Relaxed crystal structures

Cu2CdIn2Se5 (Cm), relaxed in r2SCAN:
{"group": "Cm", "cell": {"a": 21.645, "b": 4.16, "c": 5.859, "beta": 105.64}, "sites": [["Cu", "2a", 0, 0, 0], ["Cu", "2a", 0.1913, 0, 0.1989], ["Cd", "2a", 0.4007, 0, 0.4163], ["In", "2a", 0.595, 0, 0.6088], ["In", "2a", 0.7938, 0, 0.8169], ["Se", "2a", 0.0953, 0, 0.3341], ["Se", "2a", 0.2881, 0, 0.5336], ["Se", "2a", 0.4988, 0, 0.7919], ["Se", "2a", 0.6948, 0, 0.989], ["Se", "2a", 0.9028, 0, 0.1382]]}

Cu2CdIn2Se5 (C2221), relaxed in r2SCAN:
{"group": "C222_1", "cell": {"a": 5.864, "b": 29.565, "c": 5.854}, "sites": [["Cu", "4b", 0, 0.4515, 0.25], ["Cu", "4b", 0, 0.8551, 0.25], ["Cd", "4b", 0, 0.2501, 0.25], ["In", "4b", 0, 0.0488, 0.25], ["In", "4b", 0, 0.6468, 0.25], ["Se", "4a", 0.2781, 0, 0], ["Se", "8c", 0.2517, 0.0973, 0.5277], ["Se", "8c", 0.2339, 0.1944, 0.9847]]}
